Relaxed structures: Rb2AuCuTe2

The outermost plane of Rb on both faces of a (100) film of Rb2AuCuTe2 was replaced by K, Cs or Tl. The film has 6 atoms in its cell. They relaxed, at the in-plane lattice that an earlier step gave it.

A (100) film of Rb2AuCuTe2, about 8 Å thick (on the ordered crystal's own axes), relaxed in PBEsol (VASP):
6
Lattice="5.388 0 0 0 5.3015 0 0 0 17.3146" pbc="T T F"
Te 2.694 4.219 6.498
Rb 0 1.544 6.563
Cu 2.694 0.09 8.657
Au 2.694 2.741 8.657
Te 2.694 1.262 10.816
Rb 0 3.937 10.751

A (100) film of Rb2AuCuTe2, about 8 Å thick (on the ordered crystal's own axes), relaxed in PBEsol+SOC (our DFT code):
6
Lattice="5.388 0 0 0 5.3015 0 0 0 17.3146" pbc="T T F"
Te 2.694 4.214 6.502
Rb 0 1.54 6.581
Cu 2.694 0.09 8.657
Au 2.694 2.741 8.657
Rb 0 3.942 10.733
Te 2.694 1.268 10.813

A (100) film of Rb2AuCuTe2, about 8 Å thick (on the ordered crystal's own axes), relaxed in r2SCAN (VASP):
6
Lattice="5.388 0 0 0 5.3015 0 0 0 17.3146" pbc="T T F"
Rb 0 1.561 6.492
Te 2.694 4.225 6.481
Cu 2.694 0.09 8.657
Au 2.694 2.741 8.657
Te 2.694 1.257 10.834
Rb 0 3.921 10.823

A (100) film of Rb2AuCuTe2, about 8 Å thick (on the ordered crystal's own axes), with K for the outermost Rb, relaxed in PBEsol (VASP):
6
Lattice="5.388 0 0 0 5.3015 0 0 0 17.3146" pbc="T T F"
Te 2.694 4.22 6.501
K 0 1.525 6.7
Cu 2.694 0.09 8.657
Au 2.694 2.741 8.657
K 0 3.957 10.614
Te 2.694 1.261 10.814

A (100) film of Rb2AuCuTe2, about 8 Å thick (on the ordered crystal's own axes), with K for the outermost Rb, relaxed in PBEsol+SOC (our DFT code):
6
Lattice="5.388 0 0 0 5.3015 0 0 0 17.3146" pbc="T T F"
Te 2.694 4.215 6.505
K 0 1.522 6.72
Cu 2.694 0.09 8.657
Au 2.694 2.741 8.657
K 0 3.96 10.594
Te 2.694 1.267 10.81

A (100) film of Rb2AuCuTe2, about 8 Å thick (on the ordered crystal's own axes), with K for the outermost Rb, relaxed in r2SCAN (VASP):
6
Lattice="5.388 0 0 0 5.3015 0 0 0 17.3146" pbc="T T F"
Te 2.694 4.226 6.484
K 0 1.551 6.634
Cu 2.694 0.09 8.657
Au 2.694 2.741 8.657
K 0 3.93 10.681
Te 2.694 1.256 10.831

A (100) film of Rb2AuCuTe2, about 8 Å thick (on the ordered crystal's own axes), with Cs for the outermost Rb, relaxed in PBEsol (VASP) (doubtful):
6
Lattice="5.388 0 0 0 5.3015 0 0 0 17.3146" pbc="T T F"
Cs 0 1.559 6.354
Te 2.694 4.221 6.499
Cu 2.694 0.09 8.657
Au 2.694 2.741 8.657
Te 2.694 1.261 10.815
Cs 0 3.923 10.96

A (100) film of Rb2AuCuTe2, about 8 Å thick (on the ordered crystal's own axes), with Cs for the outermost Rb, relaxed in PBEsol+SOC (our DFT code):
6
Lattice="5.388 0 0 0 5.3015 0 0 0 17.3146" pbc="T T F"
Cs 0 1.554 6.376
Te 2.694 4.216 6.503
Cu 2.694 0.09 8.657
Au 2.694 2.741 8.657
Te 2.694 1.266 10.812
Cs 0 3.928 10.938

A (100) film of Rb2AuCuTe2, about 8 Å thick (on the ordered crystal's own axes), with Cs for the outermost Rb, relaxed in r2SCAN (VASP):
6
Lattice="5.388 0 0 0 5.3015 0 0 0 17.3146" pbc="T T F"
Cs 0 1.57 6.232
Te 2.694 4.227 6.484
Cu 2.694 0.09 8.657
Au 2.694 2.741 8.657
Te 2.694 1.255 10.831
Cs 0 3.912 11.082

A (100) film of Rb2AuCuTe2, about 8 Å thick (on the ordered crystal's own axes), with Tl for the outermost Rb, relaxed in PBEsol (VASP):
6
Lattice="5.388 0 0 0 5.3015 0 0 0 17.3146" pbc="T T F"
Te 2.694 4.241 6.508
Tl 0 1.339 7.341
Cu 2.694 0.09 8.657
Au 2.694 2.741 8.657
Tl 0 4.143 9.974
Te 2.694 1.24 10.807

A (100) film of Rb2AuCuTe2, about 8 Å thick (on the ordered crystal's own axes), with Tl for the outermost Rb, relaxed in PBEsol+SOC (our DFT code):
6
Lattice="5.388 0 0 0 5.3015 0 0 0 17.3146" pbc="T T F"
Te 2.694 4.235 6.511
Tl 0 1.343 7.422
Cu 2.694 0.09 8.657
Au 2.694 2.741 8.657
Tl 0 4.139 9.893
Te 2.694 1.246 10.804

A (100) film of Rb2AuCuTe2, about 8 Å thick (on the ordered crystal's own axes), with Tl for the outermost Rb, relaxed in r2SCAN (VASP):
6
Lattice="5.388 0 0 0 5.3015 0 0 0 17.3146" pbc="T T F"
Te 2.694 4.241 6.491
Tl 0 1.359 7.145
Cu 2.694 0.09 8.657
Au 2.694 2.741 8.657
Tl 0 4.123 10.17
Te 2.694 1.241 10.824
